Relaxed structures: Fddd Ag2SeO4(011) on Pa-3 PtP2(110)

1 cell of Ag2SeO4(011) on 1 of PtP2(110), with [100] along [001]; the film is strained by −2.6% and −4.1% in the plane and +5.6% along its normal. The learned potential PET-MAD placed the film on the substrate, for up to three pairs of terminations. DFT then relaxed up to 6 Å on each side of the interface, with the rest of the substrate held and the rest of the film rigid, and the same atoms of each slab alone.

The interface (24 Ag, 48 O, 44 P, 22 Pt and 12 Se atoms), relaxed in r2SCAN+rVV10:
150
Lattice="5.7128 0 0 0 8.0792 0 0 0 60.48" pbc="T T F"
P 3.558 0.915 6.516
P 2.208 4.768 7.228
Pt 5.606 0.213 7.483
P 3.589 3.023 7.458
Pt 0.047 3.969 7.515
P 2.197 0.078 8.119
P 5.08 6.109 8.292
Pt 2.874 6.041 9.246
P 0.661 2.872 9.397
P 5.058 1.165 9.467
Pt 2.842 2.008 9.493
P 0.617 6.07 10.137
P 3.48 4.07 10.484
P 3.477 7.157 11.344
P 2.217 0.841 11.419
Pt 5.711 4.056 11.359
Pt 5.712 8.055 11.385
P 2.228 4.04 12.262
P 5.085 2.02 12.505
Pt 2.856 2.02 13.393
P 5.085 5.171 13.393
Pt 2.856 6.059 13.393
P 0.628 6.947 13.393
P 0.628 2.02 14.281
P 3.484 0 14.525
Pt 0 0 15.413
P 3.484 3.152 15.413
Pt 0 4.04 15.413
P 2.228 4.928 15.413
P 2.228 0 16.301
P 5.085 6.059 16.545
P 5.085 1.132 17.433
Pt 2.856 2.02 17.433
P 0.628 2.908 17.433
Pt 2.856 6.059 17.433
P 0.628 6.059 18.321
P 3.484 4.04 18.565
Pt 0 0 19.453
P 2.228 0.888 19.453
Pt 0 4.04 19.453
P 3.484 7.191 19.453
P 2.228 4.04 20.341
P 5.085 2.02 20.585
Pt 2.856 2.02 21.473
P 5.085 5.171 21.473
Pt 2.856 6.059 21.473
P 0.628 6.947 21.473
P 0.628 2.02 22.361
P 3.484 0 22.604
Pt 0.004 0.001 23.501
P 3.48 3.152 23.485
Pt 5.709 4.043 23.491
P 2.224 4.93 23.488
P 2.223 8.072 24.371
P 5.089 6.055 24.647
P 5.066 1.163 25.549
Pt 2.841 2.016 25.49
P 0.623 2.923 25.517
Pt 2.851 6.048 25.496
P 0.655 6.061 26.457
P 3.517 3.998 26.667
Pt 0.074 4.033 27.444
Pt 5.678 8.05 27.394
P 2.148 0.829 27.456
P 3.494 7.21 27.498
P 2.217 4.033 28.401
Ag 2.013 1.924 29.528
Ag 2.823 6.069 29.477
O 5.09 4.453 29.596
O 0.102 0.309 29.898
O 3.83 1.837 31.027
Se 4.732 0.456 31.138
Se 0.183 4.439 31.055
O 1.275 5.681 31.15
O 3.692 7.236 31.189
O 0.986 2.997 31.317
O 4.826 4.599 32.299
O 5.515 0.443 32.603
Ag 2.967 3.133 32.809
Ag 1.872 7.205 32.826
Ag 0.154 2.498 33.737
Ag 4.671 6.459 33.745
O 2.17 1.063 34.08
O 2.68 5.08 34.084
O 4.061 2.486 35.304
O 0.792 6.526 35.302
Se 3.105 1.147 35.446
Se 1.744 5.184 35.447
O 0.791 3.843 35.592
O 4.058 7.884 35.591
O 2.189 1.251 36.834
O 2.662 5.29 36.835
Ag 4.64 3.986 37.073
Ag 0.21 8.026 37.072
Ag 1.781 3.212 38.098
Ag 3.066 7.254 38.092
O 5.512 1.907 38.332
O 5.05 5.951 38.33
O 3.648 3.354 39.578
O 1.205 7.394 39.581
Se 4.601 2.012 39.724
Se 0.249 6.054 39.722
O 3.648 0.671 39.869
O 1.202 4.712 39.867
O 5.518 2.119 41.112
O 5.045 6.159 41.111
Ag 1.783 0.814 41.35
Ag 3.066 4.854 41.348
Ag 4.638 0.04 42.375
Ag 0.21 4.082 42.368
O 2.194 2.78 42.607
O 2.656 6.814 42.608
O 0.792 0.182 43.855
O 4.061 4.222 43.857
Se 3.105 2.883 43.999
Se 1.744 6.92 44
O 4.058 1.54 44.144
O 0.791 5.579 44.146
O 2.189 2.987 45.387
O 2.662 7.026 45.389
Ag 0.21 1.683 45.625
Ag 4.64 5.722 45.626
Ag 3.066 0.91 46.645
Ag 1.781 4.947 46.652
O 5.512 3.643 46.885
O 5.05 7.687 46.883
O 1.205 1.05 48.134
O 3.648 5.09 48.131
Se 4.601 3.748 48.277
Se 0.249 7.79 48.275
O 3.648 2.407 48.422
O 1.202 6.448 48.42
O 5.537 3.844 49.645
O 5.025 7.885 49.643
Ag 1.806 2.454 49.964
Ag 3.046 6.482 49.963
Ag 4.646 1.752 50.926
Ag 0.166 5.794 50.928
O 2.692 0.35 51.237
O 2.145 4.418 51.238
O 0.816 1.822 52.44
O 4.026 5.85 52.49
Se 1.791 0.5 52.631
Se 3.03 4.539 52.645
O 3.979 3.172 52.768
O 0.827 7.226 52.768
Ag 0.17 3.893 53.527
Ag 4.644 7.952 53.531
O 2.708 0.665 53.986
O 2.099 4.695 53.991

The strained slab of Fddd Ag2SeO4(011) alone (24 Ag, 48 O and 12 Se atoms), relaxed in r2SCAN+rVV10:
84
Lattice="5.7128 0 0 0 8.0792 0 0 0 38.4" pbc="T T F"
O 5.54 0.16 7.087
O 4.939 4.218 7.076
Ag 1.784 0.935 7.536
Ag 3.005 5.033 7.537
O 3.679 1.668 8.325
O 1.087 5.748 8.306
Se 0.159 4.368 8.416
Se 4.65 0.324 8.456
O 1.166 3.065 8.55
O 3.701 7.067 8.685
O 5.576 0.49 9.828
O 4.992 4.458 9.828
Ag 2.986 3.116 10.122
Ag 1.793 7.144 10.144
Ag 0.196 2.436 11.1
Ag 4.685 6.441 11.103
O 2.193 1.03 11.415
O 2.683 5.067 11.414
O 4.076 2.463 12.644
O 0.806 6.503 12.642
Se 3.12 1.124 12.786
Se 1.759 5.161 12.787
O 0.806 3.82 12.933
O 4.073 7.861 12.931
O 2.203 1.229 14.174
O 2.676 5.268 14.175
Ag 4.654 3.963 14.413
Ag 0.225 8.003 14.412
Ag 1.796 3.189 15.439
Ag 3.081 7.231 15.432
O 5.527 1.884 15.672
O 5.065 5.928 15.671
O 3.663 3.331 16.918
O 1.22 7.371 16.921
Se 4.615 1.989 17.064
Se 0.263 6.032 17.062
O 3.662 0.648 17.209
O 1.216 4.689 17.207
O 5.533 2.096 18.452
O 5.06 6.136 18.451
Ag 1.798 0.791 18.69
Ag 3.081 4.831 18.688
Ag 4.652 0.017 19.715
Ag 0.224 4.059 19.709
O 2.208 2.757 19.947
O 2.671 6.792 19.949
O 0.806 0.16 21.195
O 4.076 4.199 21.197
Se 3.12 2.86 21.339
Se 1.759 6.897 21.341
O 4.073 1.518 21.484
O 0.806 5.556 21.486
O 2.203 2.964 22.728
O 2.676 7.003 22.729
Ag 0.225 1.66 22.965
Ag 4.654 5.699 22.966
Ag 3.081 0.888 23.985
Ag 1.796 4.925 23.992
O 5.527 3.62 24.225
O 5.065 7.664 24.224
O 1.22 1.027 25.474
O 3.663 5.067 25.471
Se 4.615 3.725 25.617
Se 0.263 7.767 25.615
O 3.662 2.384 25.762
O 1.216 6.425 25.76
O 5.551 3.821 26.985
O 5.039 7.862 26.983
Ag 1.821 2.432 27.304
Ag 3.06 6.459 27.303
Ag 4.66 1.73 28.266
Ag 0.18 5.771 28.268
O 2.706 0.327 28.577
O 2.16 4.396 28.578
O 0.831 1.8 29.78
O 4.04 5.827 29.83
Se 1.806 0.477 29.971
Se 3.045 4.516 29.985
O 3.993 3.149 30.108
O 0.842 7.203 30.108
Ag 0.185 3.87 30.867
Ag 4.659 7.929 30.871
O 2.723 0.642 31.326
O 2.114 4.672 31.331
